Relaxed structures: P63/mmc BN(0001) on Fd-3m C(110)

10 cells of BN(0001) on 6 of C(110), with [1-100] along [1-1-2]; the film is strained by +0.6% and −1.5% in the plane and +0.2% along its normal. The learned potential PET-MAD placed the film on the substrate, for up to three pairs of terminations. DFT then relaxed up to 6 Å on each side of the interface, with the rest of the substrate held and the rest of the film rigid, and the same atoms of each slab alone.

The interface (60 B, 132 C, 12 H and 60 N atoms), relaxed in r2SCAN+rVV10:
264
Lattice="2.5165 3.5588 0 -10.0658 7.1176 0 0 0 46.08" pbc="T T F"
H -0.001 1.197 6.556
H -3.775 3.25 6.556
H -1.259 3.25 6.556
H 1.258 3.25 6.556
H -5.034 4.755 6.556
H -2.518 4.755 6.556
H -0.001 4.755 6.556
H -8.808 6.809 6.556
H -6.292 6.809 6.556
H -3.775 6.809 6.556
H -7.551 8.314 6.556
H -5.034 8.314 6.556
C -2.517 1.797 7.467
C 0 1.797 7.467
C -1.258 2.65 7.467
C 1.258 2.65 7.467
C -7.55 5.356 7.467
C -5.033 5.356 7.467
C -2.517 5.356 7.467
C -6.291 6.209 7.467
C -3.775 6.209 7.467
C -1.258 6.209 7.467
C -7.55 8.915 7.467
C -6.291 9.768 7.467
C 0 0.886 8.696
C -3.775 3.561 8.696
C -1.259 3.561 8.696
C 1.258 3.561 8.696
C -5.033 4.444 8.696
C -2.517 4.444 8.696
C 0 4.444 8.696
C -8.808 7.12 8.696
C -6.292 7.12 8.696
C -3.775 7.12 8.696
C -7.55 8.003 8.696
C -5.033 8.003 8.696
C 0 1.778 9.952
C -1.259 2.669 9.951
C 1.258 2.669 9.951
C -5.033 5.337 9.952
C -2.516 5.337 9.952
C 0 5.337 9.952
C -6.292 6.227 9.951
C -3.775 6.227 9.951
C -1.259 6.227 9.951
C -7.549 8.896 9.952
C -5.033 8.896 9.952
C -6.292 9.786 9.951
C 0 0.89 11.206
C -3.775 3.559 11.206
C -1.258 3.559 11.206
C 1.258 3.559 11.206
C -5.033 4.449 11.206
C -2.517 4.449 11.206
C 0 4.449 11.206
C -8.808 7.118 11.206
C -6.291 7.118 11.206
C -3.775 7.118 11.206
C -7.549 8.007 11.206
C -5.033 8.007 11.206
C -2.516 1.779 12.464
C 0 1.779 12.464
C -3.775 2.669 12.464
C -1.258 2.669 12.464
C 1.258 2.669 12.464
C -7.549 5.338 12.464
C -5.033 5.338 12.464
C -2.517 5.338 12.464
C -8.808 6.228 12.464
C -6.291 6.228 12.464
C -3.775 6.228 12.464
C -7.549 8.897 12.464
C 0 0.89 13.723
C -3.775 3.559 13.723
C -1.258 3.559 13.723
C 1.258 3.559 13.723
C -5.033 4.449 13.723
C -2.517 4.449 13.723
C 0 4.449 13.723
C -8.808 7.118 13.723
C -6.291 7.118 13.723
C -3.775 7.118 13.723
C -7.549 8.007 13.723
C -5.033 8.007 13.723
C -2.516 1.779 14.981
C 0 1.779 14.981
C -3.775 2.669 14.981
C -1.258 2.669 14.981
C 1.258 2.669 14.981
C -7.549 5.338 14.981
C -5.033 5.338 14.981
C -2.517 5.338 14.981
C -8.808 6.228 14.981
C -6.291 6.228 14.981
C -3.775 6.228 14.981
C -7.549 8.897 14.981
C 0 0.89 16.239
C -3.775 3.559 16.239
C -1.258 3.559 16.239
C 1.258 3.559 16.239
C -5.033 4.449 16.239
C -2.517 4.449 16.239
C 0 4.449 16.239
C -8.808 7.118 16.239
C -6.291 7.118 16.239
C -3.775 7.118 16.239
C -7.549 8.007 16.239
C -5.033 8.007 16.239
C 0.002 1.781 17.495
C -1.258 2.664 17.491
C 1.26 2.667 17.493
C -7.551 5.339 17.495
C -5.036 5.339 17.494
C -2.521 5.34 17.494
C -0.002 5.339 17.495
C -6.293 6.225 17.492
C -3.779 6.224 17.492
C -1.261 6.223 17.491
C -7.549 8.898 17.495
C -6.292 9.784 17.493
C 0 0.852 18.787
C -3.772 3.59 18.785
C -1.257 3.588 18.787
C 1.26 3.59 18.788
C -5.03 4.411 18.787
C -2.513 4.411 18.785
C 0.001 4.409 18.787
C -6.291 7.149 18.788
C -8.809 7.15 18.789
C -3.771 7.15 18.785
C -7.55 7.969 18.787
C -5.032 7.967 18.786
C -2.515 1.88 19.842
C 0.002 1.88 19.844
C -1.257 2.56 19.843
C 1.259 2.56 19.844
C -7.549 5.437 19.842
C -5.032 5.442 19.841
C -2.515 5.442 19.84
C -6.291 6.119 19.843
C -3.773 6.121 19.842
C -1.256 6.121 19.842
C -7.549 8.998 19.843
C -6.29 9.678 19.843
B -0.03 1.097 23.134
B -2.041 2.522 23.14
N 1.652 3.474 23.128
B 0.222 3.588 23.138
N -2.626 3.831 23.129
B -4.056 3.944 23.139
N -0.36 4.899 23.14
B -1.79 5.013 23.138
N -4.639 5.254 23.146
B -6.068 5.369 23.131
B -3.803 6.435 23.139
N -6.652 6.678 23.132
B -8.082 6.792 23.134
N -4.387 7.746 23.121
B -5.817 7.86 23.131
N -8.666 8.101 23.128
B -7.829 9.282 23.134
N -0.612 2.407 23.155
N -2.374 6.322 23.151
N -6.4 9.169 23.151
N -0.047 1.071 26.403
B -0.63 2.38 26.403
N -2.06 2.494 26.404
B 1.634 3.448 26.402
N 0.205 3.562 26.403
B -2.644 3.804 26.405
N -4.074 3.917 26.404
B -0.379 4.871 26.405
N -1.809 4.985 26.405
B -4.657 5.227 26.403
N -6.087 5.341 26.403
B -2.393 6.295 26.404
N -3.822 6.409 26.404
B -6.67 6.651 26.402
N -8.1 6.764 26.402
B -4.405 7.719 26.403
N -5.835 7.832 26.402
B -8.684 8.074 26.402
B -6.419 9.142 26.401
N -7.848 9.255 26.402
B -0.025 1.1 29.665
N -0.608 2.409 29.665
B -2.038 2.523 29.665
N 1.656 3.477 29.665
B 0.227 3.591 29.665
N -2.622 3.833 29.665
B -4.051 3.947 29.665
N -0.357 4.901 29.665
B -1.786 5.014 29.665
N -4.635 5.256 29.665
B -6.064 5.37 29.665
N -2.37 6.324 29.665
B -3.8 6.438 29.665
N -6.648 6.68 29.665
B -8.078 6.794 29.665
N -4.383 7.748 29.665
B -5.813 7.862 29.665
N -8.661 8.104 29.665
N -6.396 9.171 29.665
B -7.826 9.285 29.665
N -0.027 1.097 32.905
B -0.611 2.407 32.906
N -2.04 2.521 32.905
B 1.654 3.475 32.906
N 0.225 3.589 32.905
B -2.624 3.831 32.906
N -4.053 3.945 32.905
B -0.359 4.899 32.906
N -1.789 5.012 32.905
B -4.637 5.254 32.906
N -6.067 5.368 32.905
B -2.372 6.322 32.906
N -3.802 6.436 32.905
B -6.65 6.678 32.906
N -8.08 6.792 32.905
B -4.385 7.745 32.906
N -5.815 7.859 32.905
B -8.663 8.101 32.906
B -6.398 9.169 32.906
N -7.828 9.283 32.905
B -0.023 1.095 36.246
N -0.608 2.405 36.247
B -2.036 2.519 36.246
N 1.657 3.473 36.247
B 0.228 3.587 36.246
N -2.621 3.829 36.247
B -4.05 3.943 36.246
N -0.356 4.896 36.247
B -1.785 5.01 36.246
N -4.634 5.252 36.247
B -6.063 5.366 36.246
N -2.369 6.32 36.247
B -3.798 6.434 36.246
N -6.647 6.676 36.247
B -8.076 6.79 36.246
N -4.382 7.743 36.247
B -5.811 7.857 36.246
N -8.66 8.099 36.247
N -6.395 9.167 36.247
B -7.824 9.281 36.246
N -0.023 1.083 39.574
B -0.606 2.393 39.573
N -2.036 2.507 39.574
B 1.659 3.461 39.573
N 0.229 3.574 39.574
B -2.619 3.816 39.573
N -4.049 3.93 39.574
B -0.355 4.884 39.573
N -1.784 4.998 39.574
B -4.632 5.24 39.573
N -6.062 5.354 39.574
B -2.368 6.308 39.573
N -3.797 6.421 39.574
B -6.646 6.663 39.573
N -8.075 6.777 39.574
B -4.381 7.731 39.573
N -5.811 7.845 39.574
B -8.659 8.087 39.573
B -6.394 9.155 39.573
N -7.824 9.268 39.574

The slab of Fd-3m C(110) alone (132 C and 12 H atoms), relaxed in r2SCAN+rVV10:
144
Lattice="2.5165 3.5588 0 -10.0658 7.1176 0 0 0 26.88" pbc="T T F"
H -0.001 1.197 6.791
H -3.775 3.25 6.792
H -1.259 3.25 6.792
H 1.258 3.25 6.792
H -5.034 4.755 6.791
H -2.518 4.755 6.791
H -0.001 4.755 6.791
H -8.808 6.809 6.792
H -6.292 6.809 6.792
H -3.775 6.809 6.792
H -7.551 8.314 6.791
H -5.034 8.314 6.791
C -2.517 1.797 7.703
C 0 1.797 7.703
C -1.258 2.65 7.703
C 1.258 2.65 7.703
C -7.55 5.356 7.703
C -5.033 5.356 7.703
C -2.517 5.356 7.703
C -6.291 6.209 7.703
C -3.775 6.209 7.703
C -1.258 6.209 7.703
C -7.55 8.915 7.703
C -6.291 9.768 7.703
C 0 0.886 8.932
C -3.775 3.561 8.931
C -1.259 3.561 8.931
C 1.258 3.561 8.931
C -5.033 4.444 8.932
C -2.517 4.444 8.932
C 0 4.444 8.932
C -8.808 7.12 8.931
C -6.292 7.12 8.931
C -3.775 7.12 8.931
C -7.55 8.003 8.932
C -5.033 8.003 8.932
C 0 1.778 10.187
C -1.259 2.669 10.187
C 1.258 2.669 10.187
C -5.033 5.337 10.187
C -2.516 5.337 10.187
C 0 5.337 10.187
C -6.292 6.227 10.187
C -3.775 6.227 10.187
C -1.259 6.227 10.187
C -7.549 8.896 10.187
C -5.033 8.896 10.187
C -6.292 9.786 10.187
C 0 0.89 11.442
C -3.775 3.559 11.442
C -1.258 3.559 11.442
C 1.258 3.559 11.442
C -5.033 4.449 11.442
C -2.517 4.449 11.442
C 0 4.449 11.442
C -8.808 7.118 11.442
C -6.291 7.118 11.442
C -3.775 7.118 11.442
C -7.549 8.007 11.442
C -5.033 8.007 11.442
C -2.516 1.779 12.7
C 0 1.779 12.7
C -3.775 2.669 12.7
C -1.258 2.669 12.7
C 1.258 2.669 12.7
C -7.549 5.338 12.7
C -5.033 5.338 12.7
C -2.517 5.338 12.7
C -8.808 6.228 12.7
C -6.291 6.228 12.7
C -3.775 6.228 12.7
C -7.549 8.897 12.7
C 0 0.89 13.958
C -3.775 3.559 13.958
C -1.258 3.559 13.958
C 1.258 3.559 13.958
C -5.033 4.449 13.958
C -2.517 4.449 13.958
C 0 4.449 13.958
C -8.808 7.118 13.958
C -6.291 7.118 13.958
C -3.775 7.118 13.958
C -7.549 8.007 13.958
C -5.033 8.007 13.958
C -2.516 1.779 15.216
C 0 1.779 15.216
C -3.775 2.669 15.216
C -1.258 2.669 15.216
C 1.258 2.669 15.216
C -7.549 5.338 15.216
C -5.033 5.338 15.216
C -2.517 5.338 15.216
C -8.808 6.228 15.216
C -6.291 6.228 15.216
C -3.775 6.228 15.216
C -7.549 8.897 15.216
C 0 0.89 16.475
C -3.775 3.559 16.475
C -1.258 3.559 16.475
C 1.258 3.559 16.475
C -5.033 4.449 16.475
C -2.517 4.449 16.475
C 0 4.449 16.475
C -8.808 7.118 16.475
C -6.291 7.118 16.475
C -3.775 7.118 16.475
C -7.549 8.007 16.475
C -5.033 8.007 16.475
C -2.517 1.784 17.728
C -0.002 1.78 17.73
C -1.258 2.668 17.728
C 1.256 2.664 17.728
C -5.034 5.342 17.728
C -2.517 5.338 17.73
C -6.294 6.224 17.727
C -3.774 6.223 17.726
C -1.261 6.226 17.729
C -7.549 8.899 17.729
C -5.034 8.897 17.728
C -6.29 9.783 17.728
C 0 0.855 19.024
C -3.773 3.591 19.025
C -1.256 3.593 19.023
C 1.259 3.591 19.024
C -5.032 4.413 19.021
C -2.515 4.412 19.025
C 0.002 4.414 19.022
C -6.29 7.15 19.023
C -8.809 7.151 19.022
C -3.773 7.15 19.021
C -7.55 7.971 19.023
C -5.031 7.972 19.023
C -2.515 1.885 20.077
C -0.003 1.883 20.08
C -1.259 2.566 20.079
C 1.256 2.559 20.077
C -7.552 5.441 20.078
C -5.033 5.443 20.076
C -2.519 5.443 20.078
C -6.293 6.119 20.077
C -3.776 6.123 20.078
C -1.259 6.119 20.078
C -7.548 9.003 20.077
C -6.291 9.683 20.078

The strained slab of P63/mmc BN(0001) alone (60 B and 60 N atoms), relaxed in r2SCAN+rVV10:
120
Lattice="2.5165 3.5588 0 -10.0658 7.1176 0 0 0 30.24" pbc="T T F"
B -0.008 1.112 6.827
N -0.592 2.422 6.827
B -2.021 2.536 6.827
N 1.673 3.49 6.827
B 0.244 3.604 6.827
N -2.605 3.846 6.827
B -4.034 3.959 6.827
N -0.34 4.913 6.827
B -1.77 5.027 6.827
N -4.618 5.269 6.827
B -6.048 5.383 6.827
N -2.353 6.337 6.827
B -3.783 6.45 6.827
N -6.631 6.693 6.827
B -8.061 6.806 6.827
N -4.367 7.76 6.827
B -5.796 7.874 6.827
N -8.645 8.116 6.827
N -6.38 9.184 6.827
B -7.809 9.298 6.827
N -0.031 1.084 10.155
B -0.615 2.394 10.155
N -2.044 2.508 10.155
B 1.65 3.462 10.154
N 0.22 3.576 10.155
B -2.628 3.818 10.155
N -4.058 3.931 10.155
B -0.363 4.885 10.154
N -1.793 4.999 10.155
B -4.641 5.241 10.154
N -6.071 5.355 10.155
B -2.376 6.309 10.155
N -3.806 6.423 10.155
B -6.654 6.665 10.155
N -8.084 6.778 10.155
B -4.389 7.732 10.154
N -5.819 7.846 10.155
B -8.667 8.088 10.155
B -6.403 9.156 10.154
N -7.832 9.27 10.155
B -0.03 1.101 13.504
N -0.613 2.411 13.504
B -2.043 2.525 13.504
N 1.652 3.478 13.504
B 0.222 3.592 13.504
N -2.626 3.834 13.504
B -4.056 3.948 13.504
N -0.362 4.902 13.504
B -1.791 5.016 13.504
N -4.639 5.258 13.504
B -6.069 5.372 13.504
N -2.375 6.325 13.504
B -3.805 6.439 13.504
N -6.653 6.681 13.504
B -8.082 6.795 13.504
N -4.388 7.749 13.504
B -5.818 7.863 13.504
N -8.666 8.105 13.504
N -6.401 9.172 13.504
B -7.831 9.286 13.504
N -0.032 1.099 16.745
B -0.615 2.409 16.745
N -2.045 2.522 16.745
B 1.649 3.476 16.745
N 0.22 3.59 16.745
B -2.629 3.832 16.745
N -4.058 3.946 16.745
B -0.364 4.9 16.745
N -1.793 5.013 16.745
B -4.642 5.256 16.745
N -6.071 5.369 16.745
B -2.377 6.323 16.745
N -3.807 6.437 16.745
B -6.655 6.679 16.745
N -8.085 6.793 16.745
B -4.39 7.747 16.745
N -5.82 7.86 16.745
B -8.668 8.103 16.745
B -6.403 9.17 16.745
N -7.833 9.284 16.745
B -0.028 1.097 20.085
N -0.612 2.406 20.086
B -2.041 2.52 20.085
N 1.653 3.474 20.086
B 0.224 3.588 20.085
N -2.625 3.83 20.086
B -4.054 3.944 20.085
N -0.361 4.898 20.086
B -1.79 5.011 20.085
N -4.639 5.253 20.086
B -6.068 5.367 20.085
N -2.374 6.321 20.086
B -3.803 6.435 20.085
N -6.652 6.677 20.086
B -8.081 6.791 20.085
N -4.387 7.745 20.086
B -5.816 7.858 20.085
N -8.665 8.1 20.086
N -6.4 9.168 20.086
B -7.829 9.282 20.085
N -0.028 1.085 23.413
B -0.611 2.394 23.412
N -2.041 2.508 23.413
B 1.654 3.462 23.412
N 0.224 3.576 23.413
B -2.624 3.818 23.412
N -4.054 3.931 23.413
B -0.359 4.885 23.412
N -1.789 4.999 23.413
B -4.637 5.241 23.412
N -6.067 5.355 23.413
B -2.372 6.309 23.412
N -3.802 6.423 23.413
B -6.65 6.665 23.412
N -8.08 6.779 23.413
B -4.386 7.732 23.412
N -5.815 7.846 23.413
B -8.664 8.088 23.412
B -6.399 9.156 23.412
N -7.829 9.27 23.413
